Relaxed structures from a DFT study of H2O adsorbed on fluorinated wurtzite ZnO(10-10), with 11.9 F per nm²

They can include metastable forms and reference structures, such as a clean host or a free molecule. Learned potentials proposed many of the starting structures, and made any amorphous part.

A slab (F32H2O49Zn64), relaxed in r2SCAN+rVV10 with the first 72 atoms held:
147
Lattice="12.9027 0 0 0 10.3924 0 0 0 30" pbc="T T F"
F 0.228 5.084 5
F 6.679 5.086 5.002
F 0.231 10.291 5
F 6.679 10.28 5.001
F 3.348 4.795 5.56
F 9.8 4.792 5.567
F 3.35 9.99 5.565
F 9.803 9.985 5.575
Zn 5.143 0.086 6.165
Zn 11.598 0.092 6.163
Zn 5.142 5.278 6.165
Zn 11.596 5.282 6.166
Zn 1.609 5.006 6.352
Zn 8.059 5.004 6.354
Zn 1.609 10.204 6.354
Zn 8.057 10.197 6.355
O 4.894 1.881 6.752
O 11.345 1.885 6.753
O 4.891 7.072 6.755
O 11.343 7.074 6.755
F 1.657 1.815 6.924
F 8.106 1.809 6.923
F 1.655 7.01 6.924
F 8.105 7.008 6.924
Zn 6.365 2.623 7.646
Zn 12.816 2.628 7.646
O 0.067 4.546 7.565
O 6.515 4.541 7.564
Zn 6.362 7.818 7.645
Zn 12.815 7.821 7.645
O 0.065 9.74 7.562
O 6.511 9.736 7.564
Zn 3.394 2.386 7.68
Zn 9.843 2.387 7.68
Zn 3.392 7.582 7.68
Zn 9.842 7.583 7.68
F 2.96 4.326 7.984
F 9.396 4.321 7.989
F 2.952 9.521 7.987
F 9.393 9.515 7.994
Zn 0.012 5.168 9.414
Zn 6.463 5.165 9.413
Zn 0.011 10.362 9.412
Zn 6.462 10.361 9.413
O 0.015 1.943 9.505
O 6.466 1.941 9.506
O 0.015 7.141 9.506
O 6.466 7.138 9.506
O 3.229 1.921 9.574
O 9.68 1.92 9.573
O 3.228 7.118 9.574
O 9.68 7.115 9.574
Zn 3.212 5.186 9.766
Zn 9.664 5.185 9.766
Zn 3.213 10.382 9.767
Zn 9.664 10.382 9.767
Zn 1.595 2.583 10.441
Zn 4.875 2.57 10.447
Zn 8.046 2.583 10.441
Zn 11.327 2.569 10.447
Zn 1.595 7.781 10.441
Zn 4.876 7.765 10.447
Zn 8.047 7.78 10.441
Zn 11.326 7.766 10.447
O 1.552 4.545 10.519
O 4.884 4.542 10.481
O 8.002 4.544 10.52
O 11.336 4.541 10.481
O 1.551 9.742 10.519
O 4.884 9.737 10.481
O 8.002 9.741 10.52
O 11.336 9.738 10.481
O 4.897 1.948 12.342
O 1.544 1.965 12.319
O 8.003 1.966 12.308
Zn 4.926 5.183 12.335
Zn 11.367 5.179 12.35
O 1.542 7.142 12.308
O 4.895 7.156 12.348
O 7.999 7.168 12.313
O 11.341 7.154 12.342
Zn 4.895 10.365 12.35
Zn 11.362 10.377 12.345
Zn 8.009 0.004 12.369
O 11.352 1.96 12.351
Zn 1.561 5.175 12.388
Zn 8.017 5.206 12.369
Zn 1.572 10.391 12.377
Zn 3.219 2.601 13.044
Zn 9.67 2.617 13.031
Zn 9.668 7.807 13.046
Zn 3.205 7.767 13.059
O 3.26 4.538 13.17
O 9.682 4.552 13.191
O 3.231 9.707 13.203
O 9.681 9.748 13.195
O 6.468 4.553 13.342
O 0.011 9.728 13.321
O 6.457 9.754 13.339
Zn 0.016 2.597 13.447
Zn 6.468 2.582 13.42
O -0.001 4.566 13.367
Zn 0.018 7.754 13.432
Zn 6.465 7.785 13.428
F 2.99 1.687 14.809
F 9.405 1.795 14.829
F 2.928 6.916 14.847
F 9.424 6.961 14.837
Zn 3.454 5 15.062
Zn 9.852 5.009 15.078
Zn 3.389 10.108 15.107
Zn 9.821 10.236 15.074
Zn 6.356 0.056 15.19
Zn 6.38 5.241 15.197
Zn 12.83 10.363 15.181
O 0.07 1.897 15.288
O 6.537 1.969 15.273
Zn 12.843 5.259 15.273
O 0.022 7.19 15.302
O 6.522 7.159 15.275
F 1.715 4.259 15.603
F 8.13 4.438 15.891
F 1.662 9.579 15.882
F 8.111 9.634 15.879
O 11.317 4.469 16.032
O 4.896 4.503 16.078
O 4.891 9.692 16.074
O 11.287 9.777 16.067
Zn 1.675 2.364 16.369
Zn 8.096 2.443 16.473
Zn 8.063 7.639 16.469
Zn 11.613 2.679 16.591
Zn 1.56 7.516 16.592
Zn 11.544 7.977 16.611
Zn 5.168 2.704 16.651
Zn 5.147 7.903 16.672
F 3.375 2.198 17.247
F 9.844 2.205 17.265
F 9.796 7.428 17.273
F 3.356 7.455 17.283
F 0.352 2.902 17.734
O 0.875 5.627 17.658
F 6.712 2.547 17.822
H 0.846 4.67 17.844
F 6.691 7.728 17.833
F 0.14 8.062 17.858
H 0.347 6.073 18.332

A slab (F32H2O49Zn64), relaxed in r2SCAN+rVV10 with the first 72 atoms held:
147
Lattice="12.9027 0 0 0 10.3924 0 0 0 30" pbc="T T F"
F 0.228 5.084 5
F 6.679 5.086 5.002
F 0.231 10.291 5
F 6.679 10.28 5.001
F 3.348 4.795 5.56
F 9.8 4.792 5.567
F 3.35 9.99 5.565
F 9.803 9.985 5.575
Zn 5.143 0.086 6.165
Zn 11.598 0.092 6.163
Zn 5.142 5.278 6.165
Zn 11.596 5.282 6.166
Zn 1.609 5.006 6.352
Zn 8.059 5.004 6.354
Zn 1.609 10.204 6.354
Zn 8.057 10.197 6.355
O 4.894 1.881 6.752
O 11.345 1.885 6.753
O 4.891 7.072 6.755
O 11.343 7.074 6.755
F 1.657 1.815 6.924
F 8.106 1.809 6.923
F 1.655 7.01 6.924
F 8.105 7.008 6.924
Zn 6.365 2.623 7.646
Zn 12.816 2.628 7.646
O 0.067 4.546 7.565
O 6.515 4.541 7.564
Zn 6.362 7.818 7.645
Zn 12.815 7.821 7.645
O 0.065 9.74 7.562
O 6.511 9.736 7.564
Zn 3.394 2.386 7.68
Zn 9.843 2.387 7.68
Zn 3.392 7.582 7.68
Zn 9.842 7.583 7.68
F 2.96 4.326 7.984
F 9.396 4.321 7.989
F 2.952 9.521 7.987
F 9.393 9.515 7.994
Zn 0.012 5.168 9.414
Zn 6.463 5.165 9.413
Zn 0.011 10.362 9.412
Zn 6.462 10.361 9.413
O 0.015 1.943 9.505
O 6.466 1.941 9.506
O 0.015 7.141 9.506
O 6.466 7.138 9.506
O 3.229 1.921 9.574
O 9.68 1.92 9.573
O 3.228 7.118 9.574
O 9.68 7.115 9.574
Zn 3.212 5.186 9.766
Zn 9.664 5.185 9.766
Zn 3.213 10.382 9.767
Zn 9.664 10.382 9.767
Zn 1.595 2.583 10.441
Zn 4.875 2.57 10.447
Zn 8.046 2.583 10.441
Zn 11.327 2.569 10.447
Zn 1.595 7.781 10.441
Zn 4.876 7.765 10.447
Zn 8.047 7.78 10.441
Zn 11.326 7.766 10.447
O 1.552 4.545 10.519
O 4.884 4.542 10.481
O 8.002 4.544 10.52
O 11.336 4.541 10.481
O 1.551 9.742 10.519
O 4.884 9.737 10.481
O 8.002 9.741 10.52
O 11.336 9.738 10.481
O 1.55 1.966 12.318
O 4.9 1.959 12.334
O 8.018 1.967 12.321
Zn 4.909 5.193 12.331
O 11.341 7.137 12.338
O 1.549 7.158 12.307
O 4.891 7.167 12.343
O 7.998 7.157 12.311
Zn 4.902 10.38 12.347
Zn 11.361 10.378 12.34
Zn 1.563 0.005 12.375
Zn 8.017 0.005 12.37
O 11.355 1.956 12.358
Zn 1.554 5.192 12.374
Zn 8.022 5.19 12.377
Zn 11.344 5.157 12.355
Zn 3.221 2.613 13.041
Zn 3.21 7.821 13.038
Zn 9.668 7.781 13.049
Zn 9.681 2.583 13.099
O 9.675 4.527 13.222
O 3.239 4.555 13.171
O 9.688 9.725 13.193
O 3.232 9.755 13.212
O 0.001 4.539 13.333
O 6.453 4.561 13.329
O 0.003 9.732 13.335
O 6.462 9.764 13.341
Zn 6.466 2.592 13.411
Zn 0.011 7.757 13.416
Zn 6.465 7.794 13.415
Zn 0.025 2.572 13.473
F 3.084 1.794 14.838
F 9.446 6.941 14.845
F 2.966 6.987 14.825
F 9.472 1.743 14.904
Zn 3.419 5.043 15.049
Zn 9.818 4.953 15.125
Zn 3.394 10.221 15.11
Zn 9.835 10.187 15.068
Zn 12.838 0.05 15.171
Zn 6.364 0.059 15.198
Zn 12.798 5.187 15.206
Zn 6.318 5.266 15.174
O 0.128 1.943 15.321
O 6.494 1.982 15.264
O 0.053 7.119 15.26
O 6.505 7.18 15.263
F 1.696 4.489 15.783
F 8.055 4.522 15.89
F 1.665 9.596 15.857
F 8.122 9.625 15.883
O 11.328 9.653 16.041
O 4.853 4.503 16.053
O 11.309 4.451 16.058
O 4.878 9.715 16.07
Zn 1.6 2.526 16.496
Zn 7.917 2.523 16.512
Zn 1.606 7.611 16.465
Zn 8.054 7.614 16.456
Zn 5.035 2.697 16.628
Zn 11.577 7.811 16.591
Zn 5.132 7.926 16.663
Zn 11.573 2.761 16.894
H 11.409 0.224 17.278
F 3.294 2.174 17.297
F 3.344 7.417 17.261
F 9.791 7.449 17.271
F 9.55 2.588 17.393
F 0.378 3.192 17.801
F 6.68 7.739 17.817
F 0.204 7.773 17.793
O 11.611 0.999 17.891
F 6.509 2.507 17.852
H 10.916 1.019 18.56
